Relaxed structures from a DFT study of interstitial O near the interface of amorphous Al2O3 on amorphous InGaZnO4

They can include metastable forms and reference structures, such as a clean host or a free molecule. Learned potentials proposed many of the starting structures, and made any amorphous part.

A periodic cell (Al52Ga20In20O159Zn20, charge +1, net moment 1 μB), relaxed in r2SCAN:
271
Lattice="11 0 0 0 11 0 0 0 25.6374" pbc="T T T"
O 7.58 9.479 0.219
O 0.291 9.916 0.233
Ga 8.31 3.754 0.31
In 2.585 3.951 0.492
Zn 6.973 0.256 0.688
Zn 3.576 0.543 0.694
O 5.716 7.183 0.661
In 9.419 9.092 1.043
Ga 5.703 5.297 1.069
O 8.981 5.329 1.093
In 3.59 7.512 1.078
O 1.401 7.72 1.14
O 5.865 3.23 1.169
In 10.958 6.146 1.179
O 3.85 5.383 1.327
O 3.096 2.208 1.646
O 9.096 2.662 1.602
Zn 10.998 2.896 1.632
O 3.349 9.816 1.603
O 0.422 0.973 1.738
Zn 1.471 9.647 1.837
O 0.938 4.471 2.184
O 5.828 0.291 2.352
O 8.787 10.618 2.439
O 9.635 7.553 2.536
Ga 5.796 2.124 2.567
O 6.4 5.558 2.861
Zn 8.448 5.821 2.943
Ga 10.361 0.315 3.07
O 4.299 7.702 3.088
Ga 2.841 2.034 3.438
Zn 8.852 2.893 3.496
O 0.389 9.738 3.486
In 4.271 9.885 3.495
O 1.03 6.721 3.709
O 7.16 2.107 3.817
O 4.594 2.699 3.882
Zn 4.972 4.71 3.949
Ga 1.328 4.879 3.973
Ga 10.721 7.995 3.973
In 7.367 10.928 4.109
O 2.916 0.378 4.178
Zn 2.856 7.129 4.246
O 9.359 4.561 4.253
In 6.034 7.327 4.278
O 1.637 3.014 4.376
O 10.106 1.481 4.473
O 6.021 9.393 4.474
O 3.196 5.203 4.563
O 7.928 6.905 4.996
Zn 1.59 10.204 5.013
O 2.936 8.839 5.112
Ga 5.714 2.441 5.483
O 6.157 4.253 5.522
O 8.758 10.066 5.451
Zn 0.12 2.97 5.655
O 10.649 8.146 5.779
O 6.584 0.912 5.926
O 0.841 4.919 5.9
In 8.271 4.999 5.948
O 5.053 6.832 6.109
In 9.759 0.557 6.448
In 2.789 4.073 6.377
O 4.135 2.357 6.575
In 8.651 8.247 6.575
Zn 0.268 6.542 6.727
O 0.819 10.772 6.709
In 3.86 8.29 6.908
O 9.721 2.644 7.02
Zn 2.727 0.946 7.051
O 1.496 2.558 7.192
Zn 5.639 5.387 7.329
O 4.133 10.399 7.273
O 9.387 6.307 7.386
O 1.726 7.686 7.594
In 6.331 10.817 7.628
O 7.417 4.421 7.775
O 7.029 8.821 7.785
Ga 0.794 9.299 7.851
O 8.419 0.416 8.098
O 3.984 4.527 8.056
In 8.06 2.541 8.468
Ga 4.388 2.709 8.532
O 6.049 1.875 8.626
O 10.105 9.059 8.609
In 0.213 3.069 8.777
Zn 8.492 5.522 9.008
O 4.168 8.32 9.021
O 3.306 1.172 9.077
O 5.939 6.117 9.225
Ga 3.846 10.223 9.171
O 1.932 9.78 9.311
O 10.924 1.142 9.529
Zn 2.242 7.642 9.557
In 6.285 8.153 9.629
O 9.393 3.797 9.653
O 5.657 10.376 9.79
In 9.354 10.907 9.929
Zn 1.631 0.548 10.06
O 1.585 3.907 10.099
Ga 9.974 7.909 10.119
Ga 4.676 5.282 10.245
O 8.31 7.071 10.207
O 4.505 3.42 10.37
O 0.49 6.957 10.381
Zn 6.077 1.237 10.511
O 8.027 1.456 10.54
O 3.184 6.396 10.719
Ga 2.866 3.035 11.185
O 9.736 9.377 11.282
In 9.08 2.842 11.65
In 1.295 5.443 11.62
O 2.224 1.396 11.661
O 3.357 9.321 11.796
Zn 7.491 6.294 11.923
Ga 4.222 7.486 11.937
O 5.892 8.443 11.918
O 5.418 5.891 11.957
O 5.204 1.185 12.195
O 10.826 3.772 12.345
Zn 4.989 10.285 12.302
O 8.153 4.57 12.378
O 10.216 1.201 12.614
O 2.791 4.233 12.567
Ga 1.038 1.225 13.018
Ga 9.764 8.919 13.075
O 8.279 7.732 13.186
Ga 2.27 9.078 13.295
Zn 4.361 4.891 13.392
O 0.518 8.265 13.384
O 3.239 7.3 13.457
Ga 5.932 2.009 13.62
O 0.45 5.634 13.6
O 7.797 2.166 13.651
Ga 6.668 8.383 13.773
O 5.877 3.808 13.946
O 1.506 10.713 13.897
Al 7.735 4.062 14.021
O 6.148 10.125 14.018
Al 0.058 4.021 14.191
O 0.982 2.506 14.286
O 9.44 10.016 14.488
In 9.42 1.155 14.637
Al 0.566 7.014 14.659
O 9.392 3.757 14.844
O 7.436 5.569 14.994
O 3.075 9.195 15.075
O 5.653 7.571 15.189
O 5.299 1.436 15.312
O 4.11 5.649 15.324
Al 3.627 7.471 15.284
O 10.151 7.319 15.627
Al 5.992 10.853 15.594
O 1.947 6.732 15.669
Al 1.904 10.395 15.659
O 3.056 3.368 15.829
Al 5.811 5.655 15.817
O 7.721 0.385 16.01
O 0.661 4.259 16
Al 8.621 6.484 16.005
Al 1.392 2.491 16.07
Al 2.457 5.029 16.058
Al 9.645 9.147 16.074
O 8.045 8.193 16.192
O 2.229 0.972 16.287
O 10.509 1.859 16.381
Al 4.582 2.724 16.393
O 0.393 9.688 16.361
Al 9.754 3.51 16.685
O 5.759 4.042 16.73
O 5.477 9.723 16.793
Al 6.442 8.168 16.917
O 8.584 10.568 16.931
O 8.889 5.106 17.149
O 8.079 2.728 17.258
O 3.924 7.64 17.272
O 6.595 6.351 17.355
Al 7.271 4.257 17.621
O 2.686 10.138 17.671
O 2.494 5.205 17.826
Al 7.997 1.077 17.866
O 4.298 1.879 17.897
Al 4.139 9.279 17.862
Al 2.618 1.027 18.142
O 1.522 2.574 18.052
Al 0.921 9.589 18.072
Al 2.7 6.867 18.331
O 10.324 3.51 18.485
O 1.342 7.948 18.533
O 6.508 0.499 18.62
O 10.169 9.124 18.62
Al 1.157 4.311 18.655
O 6.722 8.466 18.683
Al 10.917 1.819 18.787
O 0.869 0.212 18.86
O 0.11 5.744 18.891
O 9.348 0.947 18.992
Al 7.184 6.758 19.122
Al 9.45 5.041 19.217
O 7.469 4.714 19.318
O 8.927 6.819 19.293
Al 10.676 7.443 19.275
Al 5.133 1.483 19.451
O 4.544 9.326 19.625
Al 9.495 10.338 19.722
Al 6.391 9.934 19.775
O 3.345 0.87 19.875
O 3.446 6.736 19.931
O 1.897 4.245 20.342
O 5.939 6.362 20.331
O 5.99 2.781 20.44
O 0.51 1.922 20.513
O 7.991 10.139 20.514
Al 4.844 7.746 20.736
Al 1 0.187 20.767
Al 6.151 4.604 20.785
O 5.577 0.329 20.857
O 9.776 4.698 20.943
O 2.082 9.746 20.863
O 0.103 7.471 21.001
Al 3.775 10.465 20.951
Al 2.96 5.482 21.064
O 10.46 10.38 21.139
O 6.202 8.752 21.446
Al 1.35 3.023 21.516
O 4.384 4.568 21.632
Al 6.604 1.639 21.816
Al 0.059 5.783 21.819
Al 1.664 8.165 21.781
O 3.623 8.22 22.009
Al 7.587 9.592 22.144
O 1.83 6.281 22.157
O 8.271 2.332 22.252
O 7.19 4.849 22.292
Al 8.87 4.185 22.389
O 2.723 2.453 22.523
O 1.032 0.449 22.578
O 0.466 4 22.648
O 3.89 10.926 22.763
Al 4.168 3.377 22.928
Al 10.618 10.236 22.914
O 6.983 0.087 22.998
O 9.06 9.073 23.01
O 5.628 2.398 23.125
O 9.787 5.935 23.093
Al 2.502 0.851 23.332
O 0.769 8.838 23.285
O 5.029 6.416 23.612
Al 4.156 7.891 23.637
Al 6.59 5.752 23.706
Al 9.287 7.457 23.773
Al 5.362 10.815 23.757
Al 8.723 1.727 23.875
O 10.01 0.534 24.204
O 9.328 3.541 24.201
O 7.586 7.158 24.195
O 5.371 9.107 24.249
Al 0.11 3.953 24.338
O 4.082 3.482 24.693
O 2.842 8.041 24.771
O 2.175 0.541 24.992
Al 5.733 2.642 25.02
Al 1.058 8.385 25.02
O 6.713 4.602 25.092
O 5.215 0.808 25.236
O 7.518 1.95 25.181
O 1.006 5.164 25.224
O 10.275 7.66 25.24
Al 6.57 8.216 25.206
O 0.605 2.588 25.342
Al 0.463 0.752 25.506

A periodic cell (Al52Ga20In20O159Zn20, charge -1, net moment 1 μB), relaxed in r2SCAN:
271
Lattice="11 0 0 0 11 0 0 0 25.6374" pbc="T T T"
O 7.628 9.492 0.246
Ga 8.332 3.747 0.302
O 0.334 9.936 0.261
In 2.613 3.947 0.472
Zn 6.928 0.252 0.642
O 5.758 7.174 0.643
Zn 3.661 0.522 0.7
Ga 5.732 5.29 1.09
O 9.011 5.328 1.065
In 3.628 7.512 1.082
O 1.441 7.721 1.134
In 9.463 9.108 1.1
O 5.92 3.241 1.18
In 10.993 6.151 1.161
O 3.875 5.387 1.31
O 3.132 2.214 1.607
O 9.095 2.662 1.608
Zn 10.992 2.894 1.643
O 3.396 9.758 1.555
O 0.448 0.984 1.758
Zn 1.529 9.642 1.858
O 5.675 0.315 2.176
O 0.944 4.465 2.169
O 9.69 7.517 2.544
Ga 5.824 2.091 2.564
O 8.864 10.545 2.585
O 6.428 5.55 2.883
Zn 8.477 5.778 2.924
Ga 10.442 0.31 3.134
O 4.381 7.697 3.094
Ga 2.882 2.003 3.396
In 4.396 9.888 3.423
Zn 8.844 2.821 3.517
O 0.457 9.707 3.501
O 1.119 6.704 3.692
O 7.169 1.963 3.822
O 4.625 2.663 3.88
Ga 1.356 4.846 3.949
Zn 5.025 4.681 4.009
Ga 10.795 7.953 3.975
O 2.957 0.313 4.054
O 9.289 4.523 4.24
O 1.667 2.958 4.34
Zn 2.943 7.102 4.267
In 6.104 7.339 4.314
O 6.179 9.418 4.36
In 7.594 10.925 4.367
O 10.076 1.469 4.492
O 3.216 5.16 4.546
Zn 1.691 10.168 5.001
O 7.971 6.915 5.066
O 3.05 8.819 5.121
Ga 5.678 2.346 5.527
Zn 0.057 2.829 5.609
O 6.169 4.148 5.551
O 0.785 4.813 5.82
O 10.708 8.067 5.771
O 8.9 10.127 5.785
O 6.594 0.868 6.049
In 8.256 4.974 5.966
O 5.094 6.77 6.111
In 2.73 3.935 6.292
O 4.062 2.228 6.533
Zn 0.293 6.435 6.698
In 8.732 8.212 6.7
O 0.943 10.659 6.722
In 3.921 8.246 6.935
In 9.896 0.46 7.013
Zn 2.698 0.822 7.106
O 1.409 2.464 7.139
O 9.643 2.585 7.078
Zn 5.581 5.306 7.392
O 9.438 6.212 7.384
O 4.14 10.332 7.391
O 1.788 7.525 7.568
O 7.403 4.452 7.804
O 6.966 8.762 7.784
Ga 0.838 9.121 7.79
In 6.301 10.805 7.8
O 3.885 4.437 7.958
O 8.311 0.383 8.449
O 10.119 8.884 8.44
In 7.971 2.568 8.538
Ga 4.259 2.674 8.516
O 5.95 1.92 8.623
In 0.179 3.066 8.743
Zn 8.538 5.511 9.034
O 4.146 8.214 9.03
O 3.202 1.151 9.077
O 10.82 0.993 9.186
O 5.831 5.953 9.312
O 1.867 9.678 9.296
Ga 3.778 10.092 9.316
Zn 2.225 7.477 9.549
In 6.26 8 9.583
O 9.417 3.823 9.657
Zn 1.51 0.492 9.931
O 5.554 10.443 9.894
O 1.559 3.912 10.023
Ga 9.933 7.937 10.062
O 8.291 7.048 10.2
In 9.27 0.235 10.411
O 4.395 3.343 10.395
Ga 4.619 5.2 10.436
O 0.432 6.947 10.4
Zn 5.883 1.444 10.552
O 7.834 1.787 10.655
O 3.112 6.329 10.822
Ga 2.72 2.984 11.186
O 9.71 9.384 11.24
O 2 1.351 11.566
In 1.103 5.346 11.648
O 3.349 9.345 11.589
In 9.061 3.08 11.721
O 5.868 8.258 11.652
Ga 4.207 7.429 11.992
O 5.276 5.789 12.136
Zn 7.342 6.456 12.052
Zn 5.202 10.134 12.059
O 10.038 1.008 12.3
O 5.163 1.09 12.257
O 10.904 3.654 12.318
O 7.996 4.682 12.479
O 2.69 4.146 12.601
Ga 0.776 1.22 12.905
Ga 2.129 9.129 12.972
Ga 9.7 9.014 13.06
O 8.2 7.907 13.198
O 0.42 8.302 13.391
Zn 4.28 4.688 13.509
O 3.115 7.592 13.473
Ga 5.926 1.845 13.71
O 7.773 2.131 13.738
O 0.393 5.655 13.674
O 1.52 10.696 13.778
O 5.986 10.061 13.975
O 5.812 3.655 14.078
Al 10.989 3.979 14.108
Al 7.629 4.078 14.106
Ga 6.84 8.458 14.313
O 0.69 2.298 14.357
O 9.568 10.124 14.542
Al 0.469 7.039 14.695
In 9.223 1.197 14.919
O 9.342 3.727 14.858
O 5.462 7.474 14.992
O 7.361 5.606 15.053
O 3.393 9.526 15.183
O 5 1.322 15.261
O 3.994 5.654 15.298
Al 3.615 7.537 15.262
Al 4.895 10.545 15.278
Al 1.885 10.439 15.528
O 1.899 6.849 15.671
O 10.033 7.383 15.708
O 2.991 3.367 15.773
O 0.632 4.241 15.947
Al 5.715 5.849 15.887
Al 2.385 5.062 16.019
O 7.842 8.41 15.95
Al 1.363 2.476 16.08
Al 9.831 9.177 16.058
Al 8.411 6.594 16.167
O 7.773 0.33 16.328
O 2.2 0.935 16.304
Al 4.558 2.769 16.352
O 0.579 9.597 16.385
O 10.495 1.893 16.58
Al 9.791 3.625 16.692
O 5.664 4.162 16.783
O 5.496 9.897 16.784
Al 7.24 9.669 17.123
O 8.038 2.879 17.194
O 8.987 5.189 17.164
O 3.94 7.616 17.238
O 6.825 6.335 17.361
O 9.028 9.972 17.488
Al 7.255 4.432 17.598
O 2.475 5.206 17.794
O 2.856 10.149 17.842
Al 7.959 1.269 17.863
O 4.318 1.92 17.891
Al 4.304 9.208 17.876
O 1.572 2.603 18.032
Al 1.12 9.575 18.147
Al 2.661 1.022 18.153
Al 2.789 6.834 18.33
O 10.37 3.578 18.493
O 1.458 7.902 18.58
O 6.564 0.513 18.682
Al 10.924 1.852 18.665
Al 1.187 4.308 18.693
O 6.889 8.749 18.653
O 0.917 0.258 18.816
O 10.469 9.136 18.91
O 9.325 1.062 18.973
O 0.171 5.75 19.008
Al 7.25 7.02 18.998
Al 9.459 5.08 19.222
O 8.983 6.901 19.244
O 7.568 4.657 19.338
Al 10.788 7.439 19.356
Al 5.141 1.527 19.454
O 4.643 9.312 19.677
Al 9.519 10.425 19.654
O 3.387 0.905 19.907
O 3.557 6.719 19.93
Al 6.43 10.021 19.913
O 6.074 6.474 20.235
O 0.546 1.976 20.45
O 6.022 2.818 20.426
O 1.99 4.24 20.351
O 8.058 10.229 20.566
Al 1.009 0.247 20.728
Al 6.277 4.675 20.709
Al 4.92 7.763 20.768
O 2.077 9.767 20.841
O 5.607 0.384 20.905
Al 3.771 10.462 20.945
O 9.803 4.754 20.968
Al 3.031 5.49 21.062
O 0.135 7.482 21.094
O 10.45 10.518 21.144
Al 1.404 3.016 21.502
O 6.287 8.796 21.497
O 4.485 4.627 21.615
Al 6.652 1.701 21.793
Al 0.115 5.78 21.845
Al 1.702 8.19 21.801
O 3.667 8.272 22.004
O 8.314 2.363 22.24
O 1.904 6.293 22.155
Al 7.693 9.636 22.175
O 7.245 4.899 22.277
Al 8.906 4.195 22.389
O 1.096 0.52 22.547
O 2.798 2.49 22.517
O 0.521 3.997 22.642
O 3.916 10.925 22.754
Al 4.24 3.427 22.9
Al 10.68 10.295 22.893
O 7.066 0.126 23.027
O 9.144 9.089 23.029
O 5.692 2.446 23.11
O 9.868 5.934 23.152
Al 2.56 0.89 23.334
O 0.84 8.906 23.3
O 5.095 6.477 23.562
Al 4.2 7.935 23.637
Al 6.638 5.778 23.699
Al 5.411 10.838 23.712
Al 9.348 7.47 23.789
Al 8.742 1.717 23.859
O 10.062 0.557 24.198
O 9.359 3.539 24.194
O 7.641 7.179 24.201
Al 0.136 3.962 24.33
O 5.42 9.142 24.264
O 4.133 3.531 24.671
O 2.881 8.043 24.764
O 2.221 0.561 24.992
Al 5.772 2.679 25.004
Al 1.102 8.42 25.032
O 6.736 4.609 25.074
O 5.232 0.851 25.16
O 7.548 1.961 25.172
O 1.046 5.17 25.212
Al 6.619 8.23 25.213
O 10.321 7.692 25.257
O 0.632 2.603 25.351
Al 0.513 0.767 25.523

A periodic cell (Al52Ga20In20O159Zn20, charge -1, net moment 1 μB), relaxed in r2SCAN:
271
Lattice="11 0 0 0 11 0 0 0 25.6374" pbc="T T T"
O 7.622 9.489 0.247
Ga 8.328 3.751 0.303
O 0.329 9.926 0.251
In 2.611 3.948 0.484
Zn 6.916 0.247 0.646
O 5.753 7.171 0.642
Zn 3.655 0.528 0.718
Ga 5.728 5.289 1.088
O 9.007 5.335 1.056
In 3.627 7.519 1.088
O 1.439 7.716 1.132
In 9.46 9.107 1.097
O 5.908 3.241 1.176
In 10.993 6.145 1.168
O 3.872 5.392 1.315
O 3.12 2.217 1.623
O 9.099 2.667 1.599
Zn -0.001 2.887 1.645
O 3.388 9.762 1.57
O 0.445 0.973 1.748
Zn 1.521 9.64 1.853
O 5.655 0.325 2.17
O 0.944 4.461 2.176
O 9.696 7.519 2.536
Ga 5.823 2.097 2.564
O 8.866 10.541 2.588
O 6.433 5.562 2.873
Zn 8.476 5.789 2.914
Ga 10.444 0.312 3.132
O 4.393 7.712 3.094
Ga 2.89 2.017 3.418
In 4.39 9.903 3.441
Zn 8.857 2.838 3.512
O 0.46 9.711 3.501
O 1.126 6.705 3.687
O 7.179 1.975 3.804
O 4.635 2.679 3.884
Zn 5.028 4.705 4.004
Ga 1.35 4.849 3.963
Ga 10.8 7.952 3.969
O 2.958 0.331 4.09
O 9.307 4.544 4.226
Zn 2.954 7.105 4.268
In 6.125 7.369 4.297
O 1.669 2.969 4.355
O 6.188 9.452 4.368
In 7.62 10.951 4.38
O 10.082 1.491 4.467
O 3.218 5.167 4.549
O 7.99 6.944 5.047
Zn 1.682 10.161 5.011
O 3.051 8.824 5.116
Ga 5.705 2.386 5.526
O 6.194 4.184 5.529
Zn 0.082 2.804 5.629
O 0.796 4.832 5.841
O 10.721 8.086 5.76
O 8.913 10.16 5.814
In 8.284 5.008 5.951
O 6.651 0.929 6.057
O 5.101 6.79 6.076
In 2.746 3.977 6.32
O 4.096 2.276 6.538
Zn 0.315 6.468 6.708
In 8.754 8.232 6.699
O 0.97 10.682 6.744
In 3.952 8.265 6.927
In 9.924 0.439 7.091
Zn 2.735 0.864 7.067
O 9.69 2.563 7.103
O 1.444 2.484 7.156
O 4.181 10.367 7.315
Zn 5.62 5.346 7.361
O 9.449 6.248 7.378
O 1.814 7.56 7.573
O 7.431 4.463 7.78
O 6.99 8.779 7.77
Ga 0.886 9.158 7.827
In 6.363 10.822 7.771
O 3.933 4.477 7.966
O 8.342 0.396 8.507
In 8.003 2.59 8.539
Ga 4.302 2.704 8.528
O 10.16 8.932 8.451
O 5.989 1.944 8.628
In 0.207 3.091 8.763
Zn 8.513 5.567 9.021
O 4.177 8.284 9.022
O 3.248 1.154 9.053
O 5.885 6.035 9.25
Ga 3.839 10.177 9.221
O 10.848 1.025 9.268
O 1.936 9.713 9.323
O 9.427 3.876 9.632
Zn 2.248 7.539 9.564
In 6.282 8.091 9.614
O 5.605 10.459 9.839
Zn 1.563 0.513 9.96
O 1.575 3.976 10.015
Ga 9.96 7.988 10.083
O 8.314 7.111 10.19
Ga 4.653 5.254 10.346
O 4.407 3.391 10.382
O 0.458 7.004 10.423
In 9.294 0.28 10.496
Zn 5.936 1.383 10.534
O 7.87 1.833 10.681
O 3.151 6.352 10.754
Ga 2.731 3.062 11.186
O 9.753 9.422 11.284
O 2.029 1.418 11.564
In 9.096 3.179 11.685
In 1.145 5.426 11.685
O 5.901 8.344 11.696
O 3.397 9.314 11.81
O 5.339 5.85 12.027
Zn 7.351 6.509 12.026
Ga 4.216 7.473 11.965
O 5.144 1.126 12.23
O 10.948 3.68 12.295
Zn 5.16 10.168 12.257
O 10.03 1.056 12.441
O 8.068 4.765 12.471
O 2.698 4.207 12.608
Ga 0.84 1.221 12.921
Ga 9.745 8.995 13.099
O 8.241 7.888 13.221
Ga 2.24 9.055 13.252
O 3.093 7.27 13.415
Zn 4.26 4.906 13.456
O 0.44 8.297 13.508
Ga 5.853 2.072 13.579
O 7.717 2.211 13.712
O 0.346 5.662 13.696
O 1.475 10.726 13.801
O 5.815 3.847 13.953
O 6.196 10.142 14.033
Al 0.003 3.982 14.098
Al 7.655 4.13 14.07
O 0.728 2.334 14.347
Ga 6.848 8.431 14.304
O 9.518 10.118 14.566
In 9.283 1.229 14.722
O 9.356 3.702 14.838
Al 0.459 7.008 14.76
O 5.46 7.438 14.941
O 3.069 9.205 15.038
O 7.401 5.603 15.077
Al 3.576 7.456 15.231
O 5.18 1.53 15.266
O 4.008 5.617 15.361
Al 5.956 0.012 15.535
Al 1.893 10.412 15.534
O 1.877 6.749 15.725
O 2.982 3.342 15.8
O 10.043 7.369 15.791
Al 5.736 5.841 15.877
O 0.617 4.206 15.988
O 7.842 8.353 15.967
Al 1.358 2.446 16.072
Al 2.382 5.019 16.053
Al 9.825 9.173 16.062
O 7.598 0.305 16.238
Al 8.432 6.565 16.204
O 2.211 0.919 16.301
Al 4.556 2.82 16.391
O 0.532 9.636 16.411
O 10.462 1.838 16.534
Al 9.793 3.572 16.677
O 5.683 4.162 16.785
O 5.55 9.847 16.779
O 8.032 2.831 17.208
O 8.992 5.135 17.181
O 3.936 7.595 17.242
Al 7.267 9.467 17.236
O 6.835 6.314 17.368
O 9.008 9.91 17.523
Al 7.265 4.395 17.592
Al 7.963 1.194 17.805
O 2.49 5.169 17.829
Al 4.293 9.2 17.814
O 2.845 10.127 17.79
O 4.343 1.896 17.887
O 1.564 2.561 18.037
Al 2.672 1.002 18.128
Al 1.113 9.575 18.118
Al 2.761 6.826 18.312
O 10.368 3.53 18.494
O 1.409 7.898 18.561
O 6.577 0.458 18.68
Al 10.924 1.814 18.671
Al 1.188 4.269 18.69
O 6.897 8.645 18.748
O 0.912 0.222 18.831
O 9.317 1.026 18.948
O 10.402 9.132 18.901
O 0.176 5.712 19.003
Al 7.245 6.89 19.046
Al 9.47 5.036 19.206
O 8.993 6.859 19.237
O 7.541 4.687 19.338
Al 10.77 7.397 19.336
Al 5.152 1.496 19.452
O 4.63 9.298 19.648
Al 9.488 10.432 19.699
O 3.385 0.88 19.885
O 3.514 6.717 19.926
Al 6.412 9.98 19.938
O 6.032 6.432 20.274
O 6.028 2.792 20.425
O 1.974 4.207 20.355
O 0.531 1.942 20.46
O 8.036 10.229 20.602
Al 1.012 0.219 20.733
Al 6.244 4.642 20.73
Al 4.888 7.748 20.749
O 2.077 9.745 20.838
O 5.594 0.363 20.902
Al 3.768 10.447 20.933
O 9.791 4.727 20.96
Al 3.01 5.469 21.05
O 0.129 7.471 21.068
O 10.455 10.48 21.148
Al 1.385 2.992 21.509
O 6.258 8.782 21.504
O 4.46 4.598 21.611
Al 6.644 1.675 21.805
Al 0.1 5.763 21.833
Al 1.698 8.169 21.796
O 3.654 8.247 22.004
O 1.883 6.271 22.147
O 8.307 2.342 22.249
Al 7.663 9.614 22.202
O 7.234 4.875 22.282
Al 8.898 4.179 22.389
O 2.78 2.468 22.523
O 1.088 0.491 22.553
O 0.502 3.98 22.642
O 3.904 10.906 22.748
Al 4.22 3.41 22.907
Al 10.671 10.274 22.905
O 7.036 0.11 23.033
O 9.13 9.079 23.037
O 5.678 2.438 23.11
O 9.853 5.928 23.136
Al 2.551 0.868 23.338
O 0.827 8.879 23.295
O 5.08 6.452 23.567
Al 4.194 7.915 23.636
Al 6.629 5.766 23.699
Al 5.388 10.823 23.721
Al 9.341 7.457 23.792
Al 8.743 1.716 23.872
O 10.055 0.547 24.2
O 9.354 3.533 24.196
O 7.63 7.173 24.195
Al 0.133 3.951 24.333
O 5.412 9.126 24.263
O 4.122 3.522 24.675
O 2.878 8.036 24.764
O 2.22 0.549 24.998
Al 5.764 2.671 25.005
Al 1.097 8.404 25.03
O 6.735 4.604 25.075
O 5.217 0.845 25.161
O 7.538 1.952 25.175
O 1.04 5.162 25.213
Al 6.615 8.224 25.215
O 0.63 2.592 25.347
O 10.315 7.68 25.256
Al 0.511 0.758 25.523
